Relaxed point defects in BaLa2Te4 (I-42d)

Each is one defect in a periodic cell, named by the atoms that it adds and removes. Nearby atoms may have rearranged, and its site needn't be the most stable one. Unless it was free, the lattice is the bulk crystal's, which may come from another functional.

One Te vacancy (Ba8La16Te31, charge +2), relaxed in r2SCAN+rVV10:
55
Lattice="0 -9.8862 9.8255 9.8862 0 9.8255 -9.8862 0 9.8255" pbc="T T T"
Te -0.789 -1.652 3.027
La -1.261 -2.474 6.143
Te 1.649 -0.75 6.751
Ba -4.908 -0.031 7.391
Te -4.123 -3.384 7.955
La -2.386 -6.244 8.626
La 2.49 -3.658 8.594
Te 0.769 -6.657 9.226
Te -0.74 -3.254 9.25
Te -6.582 -0.754 10.405
Te 3.322 -0.762 10.434
La 3.671 -7.411 11.066
La -3.647 -2.465 11.064
La 6.178 -2.485 11.089
Te -3.24 -5.717 11.707
Te -6.626 -4.19 11.653
Te 3.299 -4.16 11.691
Ba 0.023 -4.911 12.271
Te 0.766 -8.242 12.771
Te -0.764 -1.628 12.856
La -2.466 -8.618 13.528
La -7.397 -1.287 13.5
La 2.482 -1.286 13.506
Te 4.16 -8.208 14.159
Te 5.733 -1.682 14.187
Te -4.155 -1.643 14.15
Te -5.694 -8.232 14.252
Ba -4.953 -4.9 14.729
Ba 4.918 -4.965 14.765
Te -1.675 -5.73 15.306
Te 8.206 -5.724 15.345
Te -8.226 -4.155 15.334
Te 1.662 -4.139 15.301
La 1.194 -7.421 15.768
La -1.241 -2.493 15.952
Te 1.676 -0.747 16.595
Te -1.628 -9.042 16.669
Ba 4.902 -9.812 17.214
Te -5.764 -6.595 17.76
Te -4.127 -3.225 17.785
Te 3.468 -6.663 17.977
La -2.674 -6.228 18.376
La 2.575 -3.482 18.383
Te -0.595 -3.674 18.993
Ba 0.065 -9.87 19.627
Ba -0.021 -0.124 19.611
Te -3.245 -9.1 20.21
Te 6.643 -9.105 20.227
La 3.871 -7.444 21.039
Te -3.26 -5.718 21.516
Ba -0.005 -4.891 22.185
Te 0.811 -8.138 22.536
La -2.459 -8.598 23.315
La 1.245 -7.411 25.751
Te -1.675 -9.118 26.426

One Te vacancy (Ba8La16Te31), relaxed in r2SCAN+rVV10:
55
Lattice="0 -9.8862 9.8255 9.8862 0 9.8255 -9.8862 0 9.8255" pbc="T T T"
Te -0.776 -1.678 3.024
La -1.275 -2.456 6.144
Te 1.668 -0.762 6.774
Ba -4.913 -0.002 7.378
Te -4.148 -3.318 7.948
La 2.471 -3.676 8.603
Te 0.741 -6.646 9.231
Te -0.76 -3.232 9.238
Te -6.603 -0.777 10.406
Te 3.293 -0.772 10.417
La 3.661 -7.425 11.049
La -3.649 -2.468 11.063
La 6.21 -2.473 11.066
Te -3.253 -5.72 11.695
Te -6.617 -4.194 11.659
Te 3.284 -4.178 11.689
Ba 0.01 -4.928 12.278
Te -0.759 -1.635 12.85
Te 0.774 -8.224 12.867
La -2.453 -8.629 13.536
La -7.413 -1.285 13.507
La 2.482 -1.263 13.508
Te 4.148 -8.223 14.148
Te -5.704 -8.226 14.199
Te -4.166 -1.665 14.151
Te 5.714 -1.692 14.159
Ba -4.95 -4.924 14.733
Ba 4.911 -4.971 14.762
Te -1.672 -5.702 15.31
Te 8.211 -5.708 15.317
Te -8.223 -4.161 15.323
Te 1.655 -4.153 15.331
La 1.203 -7.417 15.951
La -1.258 -2.483 15.971
Te -1.663 -9.092 16.626
Te 1.677 -0.751 16.612
Ba 4.929 -9.854 17.2
Te -5.726 -6.608 17.769
Te 3.904 -6.626 17.848
Te -4.149 -3.266 17.787
La -2.523 -6.223 18.382
La 7.386 -6.226 18.418
La 2.529 -3.551 18.407
Te -0.664 -3.517 19.017
Ba 0.033 -9.783 19.618
Ba -0.018 -0.083 19.634
Te -3.275 -9.114 20.234
Te 6.622 -9.119 20.242
La 3.785 -7.432 20.952
Te -3.265 -5.727 21.516
Ba 0.01 -4.945 22.115
Te 0.803 -8.187 22.6
La -2.471 -8.598 23.324
La 1.251 -7.413 25.769
Te -1.679 -9.112 26.42

One Te vacancy (Ba8La16Te31, charge +1, atomic moments summing to 0.3 μB), loosely relaxed in r2SCAN+rVV10:
55
Lattice="0 -9.8862 9.8255 9.8862 0 9.8255 -9.8862 0 9.8255" pbc="T T T"
Te -0.776 -1.664 3.03
La -1.272 -2.467 6.144
Te 1.661 -0.759 6.767
Ba -4.918 -0.017 7.381
Te -4.136 -3.339 7.951
La 2.479 -3.67 8.596
Te 0.745 -6.645 9.229
Te -0.756 -3.236 9.249
Te -6.595 -0.768 10.41
Te 3.299 -0.765 10.421
La 3.67 -7.416 11.056
La -3.652 -2.473 11.065
La 6.204 -2.484 11.071
Te -6.634 -4.208 11.646
Te -3.247 -5.721 11.694
Te 3.289 -4.167 11.688
Ba 0.017 -4.923 12.277
Te 0.778 -8.225 12.845
Te -0.764 -1.633 12.846
La -2.449 -8.633 13.531
La -7.403 -1.28 13.51
La 2.482 -1.281 13.501
Te -4.159 -1.657 14.15
Te -5.693 -8.234 14.224
Te 4.154 -8.218 14.154
Te 5.718 -1.694 14.163
Ba -4.955 -4.915 14.728
Ba 4.911 -4.972 14.761
Te -1.685 -5.714 15.299
Te 8.205 -5.719 15.333
Te -8.227 -4.157 15.324
Te 1.652 -4.148 15.322
La -8.627 -7.407 15.939
La 1.164 -7.416 15.922
La -1.259 -2.489 15.958
Te -1.677 -9.105 16.614
Te 1.673 -0.748 16.596
Ba 4.917 -9.836 17.206
Te -5.726 -6.604 17.763
Te -4.145 -3.257 17.786
Te 3.743 -6.629 17.913
La -2.542 -6.243 18.385
La 7.433 -6.233 18.426
La 2.553 -3.509 18.39
Te -0.634 -3.544 19.016
Ba 0.036 -9.791 19.602
Ba -0.013 -0.084 19.63
Te -3.27 -9.119 20.226
Te 6.638 -9.11 20.231
La 3.845 -7.45 20.998
Te -3.263 -5.724 21.52
Ba -0.006 -4.921 22.15
Te 0.811 -8.159 22.575
La -2.468 -8.602 23.317
Te -1.674 -9.113 26.425
